Relaxed structures: AgTa0.25Nb0.75O3/PbHfO3 on NdScO3(001)

Each layer is strained to the substrate's lattice, and an alloy is one ordered cell. In a superlattice, the layers' middles were held while the interfaces relaxed.

Bulk AgTa0.25Nb0.75O3, strained in its (001) plane, started from a⁻a⁻c⁻ tilts (AgTa0.25Nb0.75O3), relaxed in r2SCAN:
{"group": "P-1", "cell": {"a": 5.683, "b": 5.683, "c": 7.759, "alpha": 90.01, "beta": 90.03, "gamma": 90.0}, "sites": [["Ag", "2i", 0, 0.4954, 0.2506], ["Ag", "2i", 0.5, 0.9959, 0.7493], ["Nb", "1b", 0, 0, 0.5], ["Nb", "1e", 0.5, 0.5, 0], ["Nb", "1h", 0.5, 0.5, 0.5], ["O", "2i", 0.0001, 0.0659, 0.75], ["O", "2i", 0.2488, 0.7497, 0.9677], ["O", "2i", 0.2494, 0.2506, 0.4675], ["O", "2i", 0.2504, 0.2487, 0.0323], ["O", "2i", 0.2507, 0.7505, 0.5325], ["O", "2i", 0.5, 0.5659, 0.2498], ["Ta", "1a", 0, 0, 0]]}

A superlattice of the two layers (11 Ag, 13 Hf, 8 Nb, 72 O, 13 Pb and 3 Ta atoms), relaxed in r2SCAN:
120
Lattice="5.683 0 0 0 5.683 0 0.0061 -0.1863 48.6704" pbc="T T T"
O 4.485 4.024 0.048
Ta 0.017 5.632 -0.003
O 4.113 1.108 0.107
Ag 5.603 2.848 1.927
O 0.344 5.601 1.92
Ag 2.784 5.623 1.89
O 2.486 2.833 1.989
O 4.421 1.574 3.62
O 4.067 4.442 3.638
Nb 5.431 0.018 3.853
Nb 2.573 2.797 3.921
O 1.562 1.229 4.121
O 1.217 4.068 4.159
O 5.318 0.018 5.817
O 3.212 2.856 5.822
Ag 2.764 5.619 5.836
Ag 5.618 2.836 5.878
O 1.426 1.404 7.508
O 1.414 4.25 7.508
Ta 0.002 -0.009 7.759
Nb 2.844 2.832 7.759
O 4.273 1.415 8.01
O 4.261 4.261 8.01
O 0.377 -0.011 9.699
Ag 2.871 -0.012 9.702
O 2.47 2.831 9.697
Ag 5.662 2.83 9.703
O 4.256 1.399 11.386
O 4.274 4.24 11.386
Nb 0.003 -0.014 11.638
Nb 2.845 2.828 11.638
O 1.416 1.416 11.89
O 1.433 4.257 11.891
Ag 2.819 -0.016 13.574
O 5.313 -0.016 13.578
Ag 0.027 2.826 13.574
O 3.22 2.825 13.58
O 1.52 1.281 15.239
O 1.31 4.127 15.295
Nb 2.854 2.601 15.517
Ta 5.657 5.464 15.524
O 4.358 1.469 15.752
O 4.171 4.311 15.796
Ag 2.811 -0.053 17.42
O 0.344 0.022 17.453
O 2.478 2.704 17.455
Ag 0.025 2.789 17.451
O 4.389 4.055 19.103
O 4.078 1.172 19.241
Nb 5.657 0.148 19.407
Nb 2.867 3.007 19.385
O 1.59 4.366 19.54
O 1.23 1.513 19.7
O 3.146 2.787 21.327
O 5.434 5.433 21.322
Pb 2.8 0.202 21.483
Ag 0.009 2.931 21.495
O 1.185 1.634 23.119
Hf 5.671 -0.031 23.428
Hf 2.853 2.851 23.439
O 1.721 4.544 23.418
O 3.965 1.105 23.532
O 4.499 4.003 23.726
Pb 2.807 0.002 25.497
O 0.223 0.133 25.528
O 2.617 2.634 25.531
Pb 0.051 2.746 25.588
O 3.996 4.478 27.489
Hf 0.014 -0.054 27.634
O 4.576 1.668 27.565
Hf 2.845 2.777 27.637
O 1.132 3.906 27.677
O 1.721 1.07 27.837
O 3.052 2.827 29.743
Pb 5.632 2.794 29.738
O 5.491 5.556 29.741
Pb 2.911 -0.102 29.752
O 1.126 1.634 31.74
O 1.728 4.476 31.74
Hf 0.006 -0.087 31.85
Hf 2.848 2.754 31.85
O 3.967 1.033 31.96
O 4.569 3.875 31.96
O 0.211 -0.099 33.952
Pb 2.788 -0.099 33.952
Pb 0.066 2.742 33.952
O 2.643 2.742 33.952
O 4.569 1.609 35.945
O 3.967 4.451 35.945
Hf 0.006 -0.112 36.055
Hf 2.848 2.73 36.055
O 1.728 1.008 36.165
O 1.126 3.85 36.165
Pb 2.908 -0.124 38.158
O 5.484 -0.124 38.158
O 3.052 2.717 38.158
Pb 5.629 2.717 38.158
O 1.729 4.416 40.121
O 1.128 1.572 40.175
Hf 0.009 -0.147 40.264
Hf 2.848 2.693 40.262
O 3.975 0.978 40.386
O 4.573 3.812 40.359
Pb 0.065 2.716 42.351
O 2.632 2.749 42.362
O 0.22 5.419 42.373
Pb 2.791 5.475 42.375
O 4.56 1.511 44.299
O 3.965 4.367 44.369
Hf 2.856 2.645 44.471
Hf 5.68 5.495 44.477
O 1.726 0.919 44.564
O 1.131 3.771 44.631
Pb 2.88 -0.156 46.547
O 3.087 2.534 46.548
Pb 5.666 2.696 46.584
O 5.444 5.444 46.593
O 1.508 4.145 48.317
O 1.258 1.247 48.37
Hf 2.841 2.601 48.656
